Relaxed structures: amorphous SiO2/HfO2 with an oxide layer of 75% Ho and 25% W

Each slab has the added oxide between SiO2 below and HfO2 above. Learned potentials melted, quenched and relaxed it. DFT then relaxed only its middle, for up to 12 steps.

A slab (Hf24Ho6O111Si24W2), relaxed in r2SCAN:
167
Lattice="10.5 0 0 0 10.5 0 0 0 30" pbc="T T F"
O 3.696 0.195 5.447
O 1.957 2.213 5.485
O 0.95 10.071 5.534
O 6.264 9.827 5.647
O 7.103 7.134 5.821
O 8.821 9.131 5.83
Si 2.177 0.62 5.907
O 6.562 4.452 5.915
O 9.173 5.46 5.911
O 1.336 4.87 6.001
O 0.394 7.495 6.162
Si 5.102 0.3 6.304
O 3.919 3.954 6.26
Si 7.304 8.705 6.275
Si 10.387 9.056 6.318
O 5.554 1.892 6.423
Si 2.313 3.588 6.351
Si 7.601 5.665 6.358
Si 0.138 5.901 6.512
Si 5.445 3.518 6.718
O 2.238 0.575 7.516
O 4.855 10.169 7.788
O 2.057 3.175 7.899
O 6.982 8.707 7.889
O 10.259 9.547 7.861
O 7.612 5.646 7.98
O 0.058 5.784 8.126
O 5.776 3.847 8.307
Si 1.889 1.726 8.583
O 4.657 7.613 8.693
Si 5.565 8.991 8.653
O 2.887 5.66 8.868
O 0.335 1.472 8.979
Si 6.919 4.729 9.111
Si 10.296 10.442 9.189
Si 1.244 5.657 9.304
Si 4.237 6.317 9.553
O 2.973 1.564 9.769
O 8.764 10.327 9.808
O 5.652 5.574 9.908
O 6.114 9.5 10.069
O 1.21 7.035 10.238
O 7.887 4.326 10.32
O 0.815 4.459 10.255
O 0.784 9.856 10.322
Si 7.626 9.573 10.696
O 6.733 2.295 11.146
O 3.729 6.724 11.078
O 8.051 8.097 11.199
Si 3.348 1.718 11.354
Si 2.187 7.187 11.542
O 3.569 3.236 11.738
O 4.68 0.848 11.845
Si 7.405 3.651 11.761
Si 1.348 10.014 11.827
O 7.303 10.43 12.039
O 2.122 0.899 12.076
Si 6.23 1.135 12.148
O 2.282 8.71 12.051
Ho 0.069 4.815 12.175
O 8.806 3.173 12.561
O 8.775 5.975 12.573
O 1.798 6.102 12.644
O 6.32 4.353 12.713
Ho 4.218 5.009 12.675
Si 8.002 7.36 12.662
O 0.118 9.971 12.877
O 6.473 7.314 13.278
O 1.34 3.531 13.435
O 6.608 1.667 13.668
O 8.739 8.304 13.756
Si 9.784 9.438 14.148
Hf 8.663 2.092 14.278
O 4.154 6.687 14.288
O 4.071 3.902 14.601
Si 5.505 7.524 14.584
O 9.057 0.21 14.793
O 5.305 9.089 15.015
O 2.294 1.371 15.113
Hf 5.617 2.8 15.126
W 1.512 2.897 15.083
O 0.318 8.602 15.17
O 7.642 3.377 15.345
O 10.258 2.6 15.442
O 10.131 5.601 15.405
O 6.042 6.694 15.908
O 5.247 1.099 16.002
W 0.203 7.055 16.199
Ho 3.886 5.51 16.252
Ho 7.715 5.453 16.285
O 2.137 3.967 16.43
Si 5.31 10.028 16.37
O 2.003 6.918 16.464
O 5.662 4.064 16.727
O 8.957 7.5 16.754
O 6.595 9.641 17.316
O 4.112 9.566 17.425
O 0.325 7.169 18.242
O 7.719 4.815 18.323
O 3.843 4.703 18.424
O 4.044 7.231 18.443
Ho 2.206 8.548 18.375
O 0.26 9.695 18.434
O 0.185 2.011 18.547
O 3.98 2.106 18.514
O 0.168 4.602 18.493
O 7.333 2.248 18.587
Ho 2.041 3.383 18.659
Hf 5.531 3.429 18.68
O 7.288 7.469 18.69
Hf 5.572 8.534 18.727
Hf 9.145 8.464 18.657
Hf 9.135 3.389 19.011
O 2.312 10.143 19.823
O 8.708 10.076 19.8
Hf 0.375 0.629 19.904
O 5.55 10.162 19.927
Hf 0.411 5.928 20.041
Hf 3.822 5.986 20.044
Hf 3.821 0.898 20.08
Hf 7.253 0.9 20.079
O 5.695 4.852 20.123
Hf 7.381 5.99 20.077
O 2.094 4.842 20.295
O 2.086 7.362 20.365
O 9.238 7.382 20.393
O 2.064 2.041 20.505
O 5.58 2.179 20.544
O 9.085 4.794 20.479
O 5.563 7.375 20.545
O 9.073 2.035 20.557
O 0.342 0.956 22.166
O 3.839 0.956 22.164
O 7.344 0.957 22.165
O 0.344 6.206 22.163
O 3.847 6.207 22.165
O 7.348 6.207 22.161
O 0.347 3.484 22.363
O 3.848 3.484 22.365
O 7.35 3.485 22.362
O 0.347 8.734 22.359
O 3.847 8.736 22.359
O 7.345 8.734 22.356
Hf 5.599 2.374 22.649
Hf 2.097 7.623 22.646
Hf 5.596 7.623 22.644
Hf 9.096 7.622 22.644
Hf 2.096 2.372 22.65
Hf 9.097 2.372 22.651
Hf 7.35 4.962 23.749
Hf 0.345 10.209 23.749
Hf 3.845 10.21 23.749
Hf 7.345 10.207 23.748
Hf 0.347 4.958 23.751
Hf 3.848 4.958 23.751
O 2.094 1.004 24.123
O 5.593 1.005 24.121
O 9.095 1.005 24.125
O 2.098 6.254 24.119
O 5.599 6.255 24.118
O 9.097 6.258 24.122
O 2.096 3.812 24.178
O 5.6 3.814 24.175
O 9.098 3.815 24.175
O 2.096 9.063 24.171
O 5.596 9.063 24.172
O 9.094 9.064 24.168

A slab (Hf24Ho6O111Si24W2), relaxed in r2SCAN:
167
Lattice="10.5 0 0 0 10.5 0 0 0 30" pbc="T T F"
O 8.274 3.358 5.387
O 6.327 1.685 5.468
O 5.627 4.313 5.702
O 10.084 5.055 5.796
O 4.597 10.316 5.828
O 1.891 0.118 5.927
Si 6.782 3.162 5.958
O 0.167 2.249 6.101
Si 9.652 3.538 6.243
O 1.067 7.062 6.249
O 9.786 10.264 6.228
O 9.02 7.674 6.268
O 7.184 9.766 6.33
Si 5.993 0.391 6.396
O 3.303 5.57 6.543
O 3.271 8.268 6.468
Si 3.222 9.884 6.548
Si 0.534 0.724 6.63
Si 10.114 6.482 6.606
Si 8.67 9.215 6.759
Si 4.653 4.762 6.968
Si 2.508 6.942 6.96
O 6.888 3.154 7.587
O 4.352 3.371 7.804
O 9.363 3.619 7.826
O 5.704 0.952 7.92
O 5.41 5.811 7.934
O 3.261 10.345 8.1
O 9.987 6.098 8.198
O 0.81 0.624 8.26
Si 5.638 2.513 8.393
O 8.748 9.251 8.38
O 2.224 7.022 8.553
Si 9.175 4.836 8.865
O 6.569 7.898 8.878
Si 2.168 0.381 9.15
O 7.698 5.417 9.129
Si 6.348 6.304 9.133
Si 7.732 8.828 9.556
O 2.626 1.694 9.982
O 5.297 2.326 9.963
Si 2.277 7.882 10.019
O 1.88 9.559 10.059
O 9.829 4.408 10.25
O 7.001 10.066 10.318
O 5.683 5.959 10.55
Si 3.858 2.546 10.699
O 8.632 8.087 10.687
O 3.671 7.86 10.771
O 3.731 4.132 10.904
O 1.158 7.214 11.028
Si 4.975 4.984 11.633
O 0.418 2.594 11.837
Si 10.09 3.945 11.777
Si 7.015 0.056 11.861
O 7.452 1.597 11.86
O 10.324 9.908 11.877
Si 9.229 8.778 12.049
O 6.041 3.849 12.117
O 3.73 1.843 12.164
Ho 1.284 0.767 12.305
O 8.646 3.838 12.532
O 0.39 5.15 12.54
Si 0.684 6.723 12.496
O 5.525 10.393 12.532
Si 7.286 2.997 12.685
O 7.931 9.53 12.724
O 4.445 5.843 12.838
O 9.836 7.548 12.94
Ho 4.117 7.948 12.855
Si 4.239 0.654 13.164
O 3.07 10.054 13.178
O 1.848 7.05 13.631
O 6.997 2.567 14.204
O 6.052 8.085 14.185
O 1.341 1.734 14.398
O 4.456 1.428 14.564
O 9.581 0.344 14.858
O 3.877 7.255 15.042
Si 2.397 6.538 15.147
O 2.494 4.95 15.297
O 6.584 5.441 15.288
O 9.631 3.345 15.373
Ho 2.931 2.922 15.477
W 10.405 1.782 15.596
W 5.928 7.048 15.615
Hf 6.141 1.873 15.831
O 1.384 7.146 16.325
O 6.808 0.183 16.424
Ho 8.61 9.74 16.477
Ho 8.339 4.795 16.642
O 7.486 7.666 16.581
O 1.349 2.238 16.812
O 7.393 2.968 16.919
O 4.472 2.374 16.978
O 4.946 6.939 17.168
O 9.697 1.112 17.266
O 9.607 6.187 18.149
O 6.999 5.456 18.348
Hf 0.953 7.229 18.272
O 9.62 8.731 18.424
O 9.723 3.687 18.519
O 2.639 6.142 18.551
O 2.577 8.674 18.633
O 2.575 3.563 18.685
Ho 8.092 2.179 18.815
Hf 0.815 2.38 18.814
Hf 7.936 7.24 18.851
Hf 4.217 7.384 18.902
O 6.15 8.267 18.926
Hf 4.171 2.27 18.979
O 6.053 2.942 19.162
O 2.305 1.098 19.331
O 7.689 0.16 19.353
O 4.666 0.444 19.733
O 10.049 1.222 19.88
Hf 6.307 4.658 20.145
O 4.59 5.862 20.15
Hf 2.62 4.874 20.189
Hf 9.693 4.896 20.199
O 0.813 6.119 20.164
Hf 6.185 9.745 20.23
Hf 2.715 9.9 20.204
Hf 9.568 9.868 20.177
O 8.022 6.054 20.487
O 0.892 3.546 20.648
O 4.197 3.433 20.723
O 8.034 3.475 20.692
O 4.316 8.622 20.7
O 7.985 8.615 20.72
O 0.888 9.029 20.65
O 2.655 4.654 22.343
O 6.157 4.658 22.344
O 9.648 4.658 22.345
O 2.655 9.903 22.338
O 6.156 9.906 22.34
O 9.647 9.907 22.339
O 2.659 2.127 22.534
O 6.16 2.13 22.539
O 9.658 2.131 22.537
O 2.658 7.377 22.536
O 6.158 7.379 22.54
O 9.657 7.38 22.537
Hf 0.908 3.243 22.825
Hf 4.408 3.243 22.825
Hf 7.908 3.248 22.828
Hf 0.908 8.491 22.821
Hf 4.41 8.492 22.822
Hf 7.907 8.496 22.825
Hf 2.658 0.655 23.921
Hf 6.159 0.657 23.925
Hf 9.657 0.658 23.923
Hf 2.658 5.906 23.925
Hf 6.159 5.907 23.929
Hf 9.656 5.908 23.928
O 0.907 4.612 24.296
O 4.408 4.612 24.299
O 7.906 4.614 24.307
O 0.905 9.862 24.291
O 4.407 9.861 24.293
O 7.906 9.863 24.301
O 0.909 1.803 24.35
O 4.407 1.802 24.351
O 7.909 1.804 24.352
O 0.909 7.054 24.351
O 4.407 7.054 24.353
O 7.909 7.056 24.354

A slab (Hf24Ho6O111Si24W2), relaxed in r2SCAN:
167
Lattice="10.5 0 0 0 10.5 0 0 0 30" pbc="T T F"
O 10.432 10.447 5.294
O 2.629 0.649 5.394
O 0.204 5.222 5.392
O 7.85 9.579 5.417
O 2.8 4.302 5.511
O 0.784 2.546 5.572
O 5.471 4.987 5.623
O 8.093 5.905 5.583
O 9.876 7.841 5.745
O 6.049 7.687 5.776
O 5.212 10.276 5.791
Si 1.084 0.961 5.875
Si 1.238 4.073 5.973
Si 9.383 9.387 5.987
O 4.524 2.376 6.107
Si 6.55 6.152 6.09
Si 9.622 6.257 6.092
Si 4.257 4.004 6.206
Si 6.425 9.243 6.175
Si 4.026 0.804 6.263
O 1.032 0.646 7.463
O 1.184 4.244 7.585
O 9.28 9.691 7.592
O 6.723 6.075 7.684
O 9.85 6.064 7.711
O 3.598 0.367 7.796
O 4.113 4.438 7.764
O 6.734 9.429 7.777
Si 8.024 10.09 8.54
Si 2.177 0.593 8.585
O 7.815 1.216 8.631
Si 0.467 5.274 8.605
O 5.628 2.714 8.91
Si 4.715 4.01 9.191
Si 6.692 6.204 9.275
O 1.963 1.962 9.414
O 1.583 6.035 9.561
O 1.726 9.879 9.561
Si 6.953 2.126 9.685
O 10.171 4.375 9.703
O 5.548 5.214 9.825
O 8.11 5.855 9.909
O 6.355 7.669 9.862
O 8.312 9.627 10.013
O 7.879 3.27 10.296
O 3.673 3.598 10.351
O 3.913 0.907 10.572
Si 8.827 4.559 10.598
Si 2.913 2.209 10.681
O 6.426 1.298 11.011
Si 1.519 9.281 11.043
Si 2.038 6.383 11.115
O 2.394 7.946 11.088
O 10.451 8.71 11.264
Si 6.424 8.04 11.43
Si 9.002 9.43 11.426
Si 5.136 0.437 11.521
O 5.569 9.393 11.542
O 3.45 5.806 11.783
O 7.983 8.258 12.02
O 2.25 2.419 12.127
O 9.007 4.906 12.129
O 1.909 10.251 12.234
O 9.074 0.248 12.316
O 1.047 5.88 12.285
O 5.858 6.82 12.302
O 4.646 0.829 13.004
Si 4.424 6.475 12.974
Ho 9.57 6.769 13.04
Ho 2.463 4.233 13.401
O 3.906 7.769 13.742
Hf 2.489 0.9 13.78
O 4.416 5.16 13.961
O 0.431 1.471 14.103
O 9.942 9.149 14.087
W 9.459 0.447 14.237
Ho 5.906 2.253 14.216
O 7.843 1.236 14.39
O 8.011 6.608 14.45
O 3.336 2.533 14.48
O 6.935 4.185 14.696
O 0.121 6.957 15.088
O 2.102 9.857 15.249
Si 7.972 5.266 15.295
O 1.68 4.61 15.421
O 9.52 4.718 15.479
Ho 3.988 8.751 15.616
O 5.01 0.267 15.669
O 9.555 0.017 16.059
Ho 5.237 4.975 16.064
Hf 0.375 8.836 16.074
O 5.49 2.772 16.246
W 0.504 5.598 16.322
O 4.209 6.797 16.485
O 7.277 5.688 16.791
Si 5.137 1.337 16.861
O 1.514 7.184 16.912
O 3.783 1.61 17.74
O 9.434 8.348 17.663
O 9.823 5.603 17.818
O 1.129 9.481 17.889
O 6.223 0.885 17.954
O 1.667 4.933 17.994
O 3.765 8.824 18.033
Ho 8.234 10.338 18.049
O 4.263 4.795 18.143
O 9.064 1.727 18.203
Hf 3.144 6.68 18.212
O 6.828 8.443 18.298
Hf 8.142 6.856 18.353
O 1.473 1.747 18.547
Hf 2.67 0.016 18.63
Hf 2.82 3.307 18.662
O 6.675 3.352 19.542
Hf 10.26 1.775 19.642
Hf 0.226 8.636 19.605
Hf 5.351 8.781 19.595
Hf 0.226 5.191 19.734
O 4.542 6.897 19.658
O 9.564 10.233 19.843
O 4.315 0.04 19.881
Hf 5.699 1.672 19.868
Hf 5.559 4.92 19.87
O 1.721 6.961 19.873
O 9.55 6.973 19.933
O 9.649 3.623 20.023
O 7.093 6.265 19.971
O 4.199 3.113 20.126
O 1.709 3.696 20.239
O 6.885 10.457 20.213
O 1.685 10.099 20.274
O 5.79 8.513 21.627
O 0.513 1.553 21.836
O 5.754 5.19 21.842
O 0.539 5.297 21.81
O 0.509 8.49 21.844
O 3.055 8.601 21.912
O 5.867 1.636 21.969
O 3.133 5.139 21.971
O 3.073 1.483 22.058
Hf 2.232 3.347 22.199
Hf 2.026 6.802 22.218
Hf 7.059 10.296 22.205
O 8.328 4.84 22.261
Hf 1.944 10.298 22.282
Hf 7.269 6.666 22.389
O 8.303 8.692 22.432
O 8.378 1.208 22.857
Hf 7.18 3.145 23.347
Hf 4.543 8.574 23.326
Hf 9.906 5.025 23.445
Hf 4.662 5.275 23.48
Hf 9.965 8.367 23.483
Hf 4.595 1.388 23.579
Hf 10.139 1.688 23.578
O 3.819 3.352 23.65
O 0.903 3.351 23.725
O 0.712 6.777 23.787
O 3.399 6.892 23.816
O 5.891 7.104 23.763
O 5.838 10.111 23.775
O 8.772 6.718 23.906
O 3.288 10.235 23.888
O 0.311 10.262 23.931
O 8.99 3.297 24.287
O 6.351 4.63 24.267
O 6.12 2.078 24.587

A slab (Hf24Ho6O111Si24W2), relaxed in r2SCAN:
167
Lattice="10.5 0 0 0 10.5 0 0 0 30" pbc="T T F"
O 8.019 7.15 5.404
O 6.321 9.27 5.51
O 5.318 6.712 5.656
O 4.869 4.063 5.797
O 8.17 0.663 5.86
O 5.598 1.404 6.032
Si 6.573 7.713 5.982
O 0.346 6.641 6.052
O 3.066 2.214 6.21
Si 6.651 0.181 6.296
O 2.818 5.676 6.303
O 0.367 1.914 6.448
Si 4.449 5.534 6.397
Si 9.285 6.987 6.443
Si 4.62 2.615 6.529
O 8.524 3.012 6.629
Si 9.27 1.555 6.725
O 1.88 10.378 6.775
Si 1.857 1.486 7.007
Si 1.638 6.504 7.053
O 9.398 8.479 7.095
O 8.886 5.684 7.325
O 2.342 7.92 7.373
O 6.735 7.722 7.602
Si 8.494 4.187 7.741
O 6.513 10.289 7.895
O 9.37 0.597 8.048
O 4.791 5.529 7.992
Si 1.972 9.331 8.008
O 4.869 2.918 8.131
O 7.057 4.287 8.442
Si 9.541 9.507 8.351
O 1.124 5.967 8.52
O 2.27 1.735 8.595
Si 6.81 8.898 8.712
O 9.59 3.572 8.77
Si 5.484 4.293 8.786
O 0.569 9.319 8.844
O 3.149 9.835 9
O 8.319 9.055 9.343
Si 3.077 0.813 9.711
O 5.703 8.444 9.783
Si 1.103 5.896 10.107
O 4.572 1.026 10.327
Si 9.676 3.646 10.386
O 5.346 4.523 10.37
O 2.434 5.081 10.593
O 10.303 5.128 10.694
O 1.195 7.379 10.775
O 0.13 2.485 10.942
O 2.154 0.933 11.042
O 8.249 3.417 11.055
Si 5.235 8.223 11.314
O 3.619 8.027 11.559
Si 5.235 0.736 11.819
Si 5.557 5.178 11.848
O 5.867 6.79 11.806
Si 1.275 1.998 11.946
O 6.484 1.728 11.996
O 5.673 9.644 11.976
Si 2.142 7.605 12.077
Si 2.634 4.794 12.185
Si 7.475 2.96 12.421
O 2.021 3.357 12.511
O 4.162 4.917 12.633
O 6.609 4.333 12.724
O 1.943 6.142 12.893
O 4.118 0.981 12.954
O 0.982 1.096 13.224
O 1.586 8.649 13.167
O 8.41 2.565 13.635
Hf 2.602 10.454 13.654
O 4.099 9 14.422
O 8.832 6.535 14.528
Ho 0.33 7.152 14.74
O 2.422 0.461 15.475
Ho 9.024 2.615 15.667
O 0.582 3.691 15.694
O 1.939 6.084 15.822
O 10.431 8.988 15.774
O 6.456 9.252 15.926
O 7.882 4.433 15.969
Si 8.473 5.974 16.001
W 4.808 8.561 15.994
O 4.635 6.774 16.059
O 3.466 3.929 16.424
O 7.515 1.386 16.617
Ho 5.699 4.798 16.572
W 1.798 4.51 16.677
O 9.942 6.276 16.731
Ho 8.477 9.89 16.666
O 10.338 0.96 16.778
O 7.191 6.628 16.773
Hf 1.336 9.998 16.776
O 3.402 9.149 16.996
O 5.502 3.18 18.137
O 1.55 3.154 18.205
O 1.653 5.636 18.331
O 5.4 8.32 18.316
O 1.371 8.378 18.256
O 8.857 2.989 18.389
O 8.685 8.331 18.356
O 1.714 0.503 18.535
O 5.351 0.548 18.48
Ho 3.588 1.83 18.544
O 5.287 5.723 18.483
Ho 3.46 7.163 18.539
O 8.72 0.404 18.647
Hf 7.018 1.776 18.622
Hf 10.44 1.76 18.809
O 8.657 5.787 18.842
Hf 10.342 7.003 18.764
Hf 6.963 7.053 18.855
Hf 5.269 4.401 20.041
Hf 5.223 9.713 19.99
O 3.519 3.302 20.063
Hf 8.761 4.278 20.088
Hf 1.776 4.415 20.075
O 3.433 8.575 20.105
Hf 1.703 9.62 20.089
Hf 8.687 9.581 20.139
O 6.999 3.243 20.188
O 0.053 3.229 20.295
O 6.962 8.501 20.315
O 10.426 8.464 20.294
O 0.12 5.798 20.449
O 3.417 5.8 20.438
O 10.497 0.536 20.485
O 3.493 0.552 20.454
O 6.975 0.554 20.475
O 6.839 5.798 20.537
O 1.726 4.654 22.159
O 5.221 4.655 22.162
O 8.731 4.657 22.162
O 1.721 9.905 22.154
O 5.231 9.906 22.155
O 8.726 9.907 22.154
O 1.73 1.933 22.342
O 5.224 1.934 22.348
O 8.727 1.933 22.348
O 5.226 7.181 22.35
O 1.727 7.179 22.352
O 8.724 7.182 22.35
Hf 3.476 0.815 22.633
Hf 6.976 0.816 22.636
Hf 10.478 0.814 22.635
Hf 3.476 6.062 22.645
Hf 6.975 6.065 22.642
Hf 10.475 6.063 22.644
Hf 1.728 3.398 23.74
Hf 5.225 3.398 23.743
Hf 8.729 3.398 23.741
Hf 1.726 8.649 23.739
Hf 5.227 8.65 23.738
Hf 8.726 8.653 23.739
O 3.472 4.689 24.118
O 6.976 4.692 24.112
O 10.48 4.691 24.119
O 3.474 9.939 24.101
O 6.978 9.945 24.11
O 10.475 9.943 24.11
O 3.476 2.245 24.168
O 10.48 2.249 24.161
O 6.976 2.252 24.164
O 3.478 7.499 24.17
O 6.974 7.502 24.168
O 10.474 7.501 24.167

A slab (Hf24Ho6O111Si24W2), relaxed in r2SCAN:
167
Lattice="10.5 0 0 0 10.5 0 0 0 30" pbc="T T F"
O 5.676 0.878 5.449
O 5.989 3.707 5.581
O 4.788 8.552 5.665
O 7.83 5.786 5.856
O 5.156 6.067 6.211
Si 5.959 2.256 6.331
O -0.001 6.681 6.304
O 2.629 6.923 6.343
Si 5.198 10.013 6.268
Si 6.423 5.077 6.357
Si 4.192 7.309 6.571
O 2.158 2.069 6.725
O 1.403 4.589 6.721
Si 8.938 6.659 6.711
O 8.448 8.192 6.704
O 8.978 0.225 6.939
O 3.774 10.405 6.937
O 7.445 2.252 6.954
Si 1.363 6.176 7.044
O 10.113 2.678 7.247
O 6.44 9.789 7.289
O 4.737 2.256 7.431
Si 1.163 3.161 7.407
Si 3.377 1.341 7.521
Si 8.029 9.513 7.497
Si 8.837 1.728 7.552
O 6.666 4.734 7.951
O 8.926 6.031 8.222
O 4.245 7.67 8.169
O 1.363 6.406 8.672
O 6.693 7.176 8.792
Si 7.486 5.762 8.905
O 2.813 1.052 9.018
O 1.645 3.34 8.963
O 8.263 9.516 9.107
O 8.643 1.626 9.159
Si 5.213 7.354 9.409
Si 2.252 2.226 9.963
Si 8.327 0.331 10.101
Si 0.875 6.811 10.15
O 4.771 5.989 10.277
O 9.855 7.312 10.388
O 7.826 5.586 10.503
O 5.186 8.532 10.499
O 1.868 7.972 10.749
O 6.894 0.52 10.819
O 3.397 3.031 10.769
O 1.246 1.406 10.893
O 1.021 5.49 11.097
O 9.422 0.319 11.3
Si 8.623 6.807 11.354
O 7.593 8.084 11.433
Si 6.056 8.279 11.844
Si 4.646 5.709 11.886
Si 0.337 0.668 11.994
O 4.931 1.503 12.24
Si 4.093 2.854 12.214
Si 6.297 0.654 12.321
Si 1.925 8.49 12.302
O 5.118 4.184 12.409
O 3.167 5.721 12.502
O 0.811 9.686 12.529
Si 1.554 5.654 12.611
O 5.547 6.886 12.59
O 5.926 9.593 12.78
O 9.059 6.562 12.863
O 3.323 8.817 12.898
O 0.43 1.716 13.229
O 1.209 7.192 13.152
O 7.262 1.361 13.34
O 2.916 2.738 13.29
O 0.998 4.432 13.49
Si 1.388 2.876 13.851
Ho 9.871 8.055 14.32
Ho 4.433 9.225 14.744
Ho 6.29 4.284 14.928
O 8.771 9.886 14.857
O 9.007 2.204 15.038
W 7.811 0.973 15.242
O 6.036 10.46 15.329
O 3.3 0.377 15.424
O 1.438 2.741 15.453
O 4.311 4.132 15.659
O 6.35 6.347 15.68
O 0.905 9.171 15.752
O 6.48 2.423 15.86
O 8.866 7.343 16.106
O 8.037 4.548 16.185
O 1.858 6.053 16.186
Hf 2.597 4.219 16.506
Hf 1.671 0.696 16.563
O 4.032 8.119 16.595
Ho 4.928 1.232 16.81
W 7.617 6.178 16.948
Hf 1.946 7.855 17.049
O 7.947 0.75 17.065
Ho 9.267 9.399 17.174
O 2.783 2.24 17.558
O 0.015 0.583 17.712
O 2.561 10.008 17.915
O 0.219 7.997 18.03
Ho 7.638 2.93 18.078
O 6.769 7.452 18.127
O 6.654 4.964 18.205
O 5.604 10.072 18.227
O 2.699 4.644 18.45
Hf 4.867 8.189 18.486
O 5.72 2.189 18.594
O 9.044 5.96 18.585
O 9.759 2.921 18.87
O 2.863 7.604 18.897
O 9.036 9.563 19.342
Hf 2.781 2.758 19.617
Hf 9.837 0.921 19.658
Hf 5.923 0.664 19.882
O 7.845 1.365 19.914
Hf 9.921 4.639 19.873
O 4.889 6.575 19.888
Hf 9.941 7.764 19.856
Hf 2.624 10.065 19.941
O 1.371 1.219 19.992
Hf 6.802 5.914 20.039
O 3.954 1.2 20.105
Hf 2.907 5.825 20.051
O 0.82 6.276 20.117
O 7.987 4.224 20.448
O 4.532 9.241 20.366
O 1.23 3.828 20.488
O 4.129 4.024 20.471
O 0.956 9.071 20.507
O 8.065 7.316 20.603
O 2.756 5.213 22.07
O 6.253 5.216 22.07
O 9.747 5.217 22.071
O 2.755 10.463 22.071
O 6.255 10.467 22.072
O 9.748 10.468 22.072
O 2.76 2.687 22.262
O 6.26 2.69 22.268
O 9.759 2.692 22.268
O 2.76 7.938 22.263
O 6.261 7.94 22.268
O 9.758 7.942 22.268
Hf 1.01 3.804 22.554
Hf 4.509 3.805 22.555
Hf 8.008 3.807 22.557
Hf 1.01 9.054 22.555
Hf 4.511 9.054 22.556
Hf 8.008 9.057 22.559
Hf 2.76 1.218 23.654
Hf 6.259 1.219 23.657
Hf 9.758 1.221 23.657
Hf 2.76 6.467 23.653
Hf 6.26 6.467 23.656
Hf 9.758 6.47 23.656
O 1.006 5.175 24.022
O 4.509 5.174 24.026
O 8.004 5.177 24.029
O 1.006 10.425 24.024
O 4.51 10.425 24.027
O 8.005 10.428 24.032
O 1.012 2.366 24.081
O 4.507 2.366 24.081
O 8.011 2.369 24.083
O 1.012 7.615 24.08
O 4.509 7.616 24.082
O 8.011 7.619 24.083
